Relaxed structures: Pn-3m Cu2O(110) on R-3m RbSmO2(10-14)

3 cells of Cu2O(110) on 3 of RbSmO2(10-14), with [1-11] along [20-2-1]; the film is strained by +4.9% and +3.2% in the plane and −6.9% along its normal. The learned potential PET-MAD placed the film on the substrate, for up to three pairs of terminations. DFT then relaxed up to 6 Å on each side of the interface, with the rest of the substrate held and the rest of the film rigid, and the same atoms of each slab alone.

The interface (96 Cu, 90 O, 21 Rb and 21 Sm atoms), relaxed in r2SCAN+rVV10:
228
Lattice="0 7.7012 0 -10.7161 0 0 0 0 51.84" pbc="T T F"
Rb -10.707 5.52 6.596
Rb -7.135 5.52 6.596
Rb -3.563 5.52 6.596
O -8.933 0.279 6.848
O -5.361 0.279 6.848
O -1.789 0.279 6.848
Sm -7.147 1.642 7.088
Sm -3.575 1.642 7.088
Sm -0.003 1.642 7.088
O -8.93 3.217 7.193
O -5.358 3.217 7.193
O -1.786 3.217 7.193
O -7.144 1.851 9.244
O -3.572 1.851 9.244
O 0 1.851 9.244
Sm -8.932 3.369 9.451
Sm -5.36 3.369 9.451
Sm -1.788 3.369 9.451
Rb -8.926 7.115 9.465
Rb -5.354 7.115 9.465
Rb -1.782 7.115 9.465
O -7.145 4.831 9.736
O -3.573 4.831 9.736
O -0.001 4.831 9.736
O -8.93 3.377 11.767
O -5.358 3.377 11.767
O -1.786 3.377 11.767
Rb -7.144 1.074 12.006
Rb -3.572 1.074 12.006
Rb 0 1.074 12.006
Sm -7.144 4.925 12.006
Sm -3.572 4.925 12.006
Sm 0 4.925 12.006
O -8.93 6.472 12.246
O -5.358 6.472 12.246
O -1.786 6.472 12.246
O -7.144 5.033 14.379
O -3.572 5.033 14.379
O 0 5.033 14.379
Rb -8.93 2.731 14.619
Rb -5.358 2.731 14.619
Rb -1.786 2.731 14.619
Sm -8.93 6.581 14.619
Sm -5.358 6.581 14.619
Sm -1.786 6.581 14.619
O -7.144 0.428 14.858
O -3.572 0.428 14.858
O 0 0.428 14.858
O -8.93 6.69 16.992
O -5.358 6.69 16.992
O -1.786 6.69 16.992
Sm -7.144 0.537 17.231
Sm -3.572 0.537 17.231
Sm 0 0.537 17.231
Rb -7.144 4.387 17.231
Rb -3.572 4.387 17.231
Rb 0 4.387 17.231
O -8.93 2.085 17.471
O -5.358 2.085 17.471
O -1.786 2.085 17.471
O -7.123 0.645 19.589
O -3.587 0.643 19.594
O -0.002 0.633 19.59
Sm -5.376 2.143 19.797
Sm -1.754 2.157 19.837
Rb -5.407 6.042 19.787
Sm -8.937 2.156 19.883
Rb -8.949 6.056 19.908
Rb -1.705 6.058 19.865
O -3.586 3.729 20.037
O -7.122 3.694 20.133
O -0.002 3.699 20.169
O -1.837 2.313 22.132
O -8.912 2.305 22.172
Sm -3.576 3.911 22.25
O -5.35 2.265 22.304
Rb -3.541 0.006 22.404
Sm -7.127 3.867 22.423
O -5.361 5.301 22.399
Sm -10.714 3.705 22.531
O -8.975 5.349 22.54
O -1.745 5.357 22.6
Rb -7.121 7.688 22.667
Rb -0.036 0.078 22.861
Cu -4.935 2.149 24.126
Cu -2.373 5.487 24.323
Cu -8.679 5.352 24.382
O -0.181 3.142 25.031
O -7.176 4.191 25.126
O -7.341 0.526 25.323
Cu -1.901 2.526 25.337
Cu -5.446 4.863 25.338
O -3.581 1.703 25.357
Cu -7.24 2.35 25.407
O -10.705 6.806 25.419
Cu -0.123 4.958 25.491
O -3.796 5.717 25.514
Cu -9.003 7.492 25.579
Cu -3.708 7.568 25.631
Cu -10.011 2.423 26.498
Cu -4.592 2.402 26.738
Cu -8.027 4.862 26.674
Cu -6.391 7.516 26.698
Cu -2.779 4.921 26.826
Cu -0.982 7.499 26.761
O -9.097 1.707 27.979
O -9.037 5.655 28.047
O -2.018 0.51 28.112
Cu -7.373 2.402 28.086
Cu -1.883 2.354 28.116
O -5.626 3.052 28.125
Cu -5.535 4.908 28.101
Cu -0.025 4.918 28.139
O -5.431 6.761 28.087
Cu -9.064 7.535 28.142
O -1.739 4.198 28.163
Cu -3.726 7.489 28.188
Cu -9.948 2.356 29.476
Cu -4.588 2.355 29.473
Cu -8.16 4.922 29.473
Cu -2.804 4.923 29.476
Cu -6.376 7.49 29.476
Cu -1.016 7.489 29.473
O -7.342 0.499 30.871
O -3.626 1.644 30.87
Cu -1.91 2.348 30.869
Cu -7.271 2.356 30.869
O -0.198 3.066 30.871
O -7.198 4.211 30.87
Cu -5.482 4.915 30.869
Cu -0.127 4.923 30.869
O -3.77 5.633 30.871
O -0.054 6.778 30.87
Cu -9.054 7.482 30.869
Cu -3.699 7.49 30.869
Cu -9.946 2.355 32.263
Cu -4.59 2.356 32.266
Cu -8.162 4.923 32.266
Cu -2.802 4.922 32.263
Cu -6.374 7.489 32.263
Cu -1.018 7.49 32.266
O -1.984 0.499 33.661
O -8.984 1.644 33.66
Cu -7.268 2.348 33.659
Cu -1.913 2.356 33.659
O -5.556 3.066 33.661
O -1.84 4.211 33.66
Cu -5.485 4.923 33.659
Cu -0.124 4.915 33.659
O -9.128 5.633 33.661
O -5.412 6.778 33.66
Cu -9.057 7.49 33.659
Cu -3.696 7.482 33.659
Cu -9.948 2.356 35.056
Cu -4.588 2.355 35.053
Cu -8.16 4.922 35.053
Cu -2.804 4.923 35.056
Cu -6.376 7.49 35.056
Cu -1.016 7.489 35.053
O -3.626 1.644 36.45
Cu -1.91 2.348 36.449
Cu -7.271 2.356 36.449
O -7.198 4.211 36.45
Cu -5.482 4.915 36.449
Cu -0.127 4.923 36.449
O -0.054 6.778 36.45
Cu -9.054 7.482 36.449
Cu -3.699 7.49 36.449
O -7.342 0.499 36.451
O -0.198 3.066 36.451
O -3.77 5.633 36.451
Cu -9.946 2.355 37.843
Cu -4.59 2.356 37.846
Cu -8.162 4.923 37.846
Cu -2.802 4.922 37.843
Cu -6.374 7.489 37.843
Cu -1.018 7.49 37.846
O -1.984 0.499 39.241
O -8.984 1.644 39.24
Cu -7.268 2.348 39.239
Cu -1.913 2.356 39.239
O -5.556 3.066 39.241
O -1.84 4.211 39.24
Cu -5.485 4.923 39.239
Cu -0.124 4.915 39.239
O -9.128 5.633 39.241
O -5.412 6.778 39.24
Cu -9.057 7.49 39.239
Cu -3.696 7.482 39.239
Cu -9.948 2.356 40.636
Cu -4.588 2.355 40.633
Cu -8.16 4.922 40.633
Cu -2.804 4.923 40.636
Cu -6.376 7.49 40.636
Cu -1.016 7.489 40.633
O -7.37 0.521 41.979
Cu -7.33 2.387 42.017
Cu -1.961 2.406 42.017
O -0.226 3.088 41.979
Cu -5.533 4.974 42.017
Cu -0.186 4.954 42.017
O -3.798 5.655 41.979
Cu -9.105 7.541 42.017
Cu -3.758 7.521 42.017
O -3.681 1.686 42.077
O -7.253 4.253 42.077
O -0.109 6.82 42.077
Cu -9.815 2.253 43.218
Cu -2.671 4.82 43.218
Cu -6.243 7.388 43.218
Cu -4.679 2.435 43.466
Cu -8.251 5.002 43.466
Cu -1.107 7.569 43.466
Cu -2.064 2.422 44.736
Cu -7.363 2.5 44.743
Cu -5.636 4.989 44.736
Cu -0.219 5.067 44.743
Cu -9.208 7.556 44.736
Cu -3.791 7.634 44.743
O -2.108 0.609 44.795
O -5.68 3.176 44.795
O -9.252 5.743 44.795
O -9.04 1.706 44.862
O -1.896 4.273 44.862
O -5.468 6.84 44.862
Cu -6.929 0.237 45.438
Cu -10.501 2.804 45.438
Cu -3.357 5.371 45.438

The strained slab of Pn-3m Cu2O(110) alone (96 Cu and 48 O atoms), relaxed in r2SCAN+rVV10:
144
Lattice="0 7.7012 0 -10.7161 0 0 0 0 34.56" pbc="T T F"
Cu -4.735 2.762 6.895
Cu -2.764 4.35 6.889
Cu -8.622 5.303 6.945
O -0.124 6.759 7.446
O -0.166 3.114 7.472
O -7.227 4.116 7.473
O -7.471 0.463 7.563
O -3.457 1.562 7.626
Cu -7.257 2.267 7.586
Cu -1.789 2.347 7.585
Cu -5.574 4.881 7.575
Cu -0.234 4.938 7.555
O -3.913 5.653 7.621
Cu -9.175 7.496 7.61
Cu -3.673 7.457 7.719
Cu -10.015 2.401 8.917
Cu -0.993 7.387 8.923
Cu -6.494 7.478 8.938
Cu -7.975 4.67 9.15
Cu -4.405 2.13 9.171
Cu -2.942 5.09 9.163
O -1.963 0.429 10.334
O -9.029 1.614 10.293
Cu -7.299 2.314 10.343
O -1.828 4.166 10.348
O -5.449 6.738 10.297
Cu -9.065 7.446 10.339
Cu -1.893 2.297 10.37
O -5.557 2.997 10.358
Cu -5.512 4.869 10.364
Cu -0.106 4.874 10.366
O -9.102 5.577 10.351
Cu -3.707 7.437 10.36
Cu -9.937 2.291 11.738
Cu -4.578 2.291 11.734
Cu -8.15 4.858 11.734
Cu -2.793 4.858 11.738
Cu -6.365 7.425 11.738
Cu -1.006 7.425 11.734
O -7.331 0.434 13.132
O -3.615 1.58 13.131
Cu -7.26 2.291 13.131
Cu -1.899 2.284 13.131
O -0.187 3.001 13.132
O -7.188 4.147 13.131
Cu -5.471 4.851 13.131
Cu -0.116 4.858 13.131
O -3.759 5.568 13.132
O -0.043 6.714 13.131
Cu -9.043 7.418 13.131
Cu -3.688 7.425 13.131
Cu -9.936 2.291 14.524
Cu -4.579 2.291 14.528
Cu -8.151 4.858 14.528
Cu -2.792 4.858 14.524
Cu -6.364 7.425 14.524
Cu -1.007 7.425 14.528
O -1.973 0.434 15.922
O -8.973 1.58 15.921
Cu -7.257 2.284 15.921
Cu -1.902 2.291 15.921
O -5.545 3.001 15.922
O -1.829 4.147 15.921
Cu -5.474 4.858 15.921
Cu -0.113 4.851 15.921
O -9.117 5.568 15.922
O -5.401 6.714 15.921
Cu -9.046 7.425 15.921
Cu -3.685 7.418 15.921
Cu -9.937 2.291 17.318
Cu -4.578 2.291 17.314
Cu -8.15 4.858 17.314
Cu -2.793 4.858 17.318
Cu -6.365 7.425 17.318
Cu -1.006 7.425 17.314
O -7.331 0.434 18.712
O -3.615 1.58 18.711
Cu -7.26 2.291 18.711
Cu -1.899 2.284 18.711
O -0.187 3.001 18.712
O -7.188 4.147 18.711
Cu -5.471 4.851 18.711
Cu -0.116 4.858 18.711
O -3.759 5.568 18.712
O -0.043 6.714 18.711
Cu -9.043 7.418 18.711
Cu -3.688 7.425 18.711
Cu -9.936 2.291 20.104
Cu -4.579 2.291 20.108
Cu -8.151 4.858 20.108
Cu -2.792 4.858 20.104
Cu -6.364 7.425 20.104
Cu -1.007 7.425 20.108
O -1.973 0.434 21.502
O -8.973 1.58 21.501
Cu -7.257 2.284 21.501
Cu -1.902 2.291 21.501
O -5.545 3.001 21.502
O -1.829 4.147 21.501
Cu -5.474 4.858 21.501
Cu -0.113 4.851 21.501
O -9.117 5.568 21.502
O -5.401 6.714 21.501
Cu -9.046 7.425 21.501
Cu -3.685 7.418 21.501
Cu -9.937 2.291 22.898
Cu -4.578 2.291 22.894
Cu -8.15 4.858 22.894
Cu -2.793 4.858 22.898
Cu -6.365 7.425 22.898
Cu -1.006 7.425 22.894
O -7.36 0.457 24.241
O -0.216 3.024 24.241
O -3.788 5.591 24.241
O -3.671 1.621 24.338
Cu -7.319 2.322 24.278
Cu -1.951 2.342 24.278
O -7.243 4.189 24.338
Cu -5.523 4.909 24.278
Cu -0.175 4.889 24.278
O -0.099 6.756 24.338
Cu -9.095 7.476 24.278
Cu -3.747 7.456 24.278
Cu -9.805 2.189 25.479
Cu -2.661 4.756 25.479
Cu -6.233 7.323 25.479
Cu -4.669 2.37 25.727
Cu -8.241 4.937 25.727
Cu -1.097 7.504 25.727
Cu -7.352 2.435 27.004
Cu -2.053 2.357 26.997
Cu -5.625 4.924 26.997
Cu -0.208 5.002 27.004
Cu -9.197 7.491 26.997
Cu -3.78 7.569 27.004
O -2.098 0.544 27.057
O -9.029 1.641 27.124
O -5.67 3.111 27.057
O -1.885 4.208 27.124
O -9.242 5.678 27.057
O -5.457 6.775 27.124
Cu -6.918 0.172 27.699
Cu -10.49 2.739 27.699
Cu -3.346 5.306 27.699
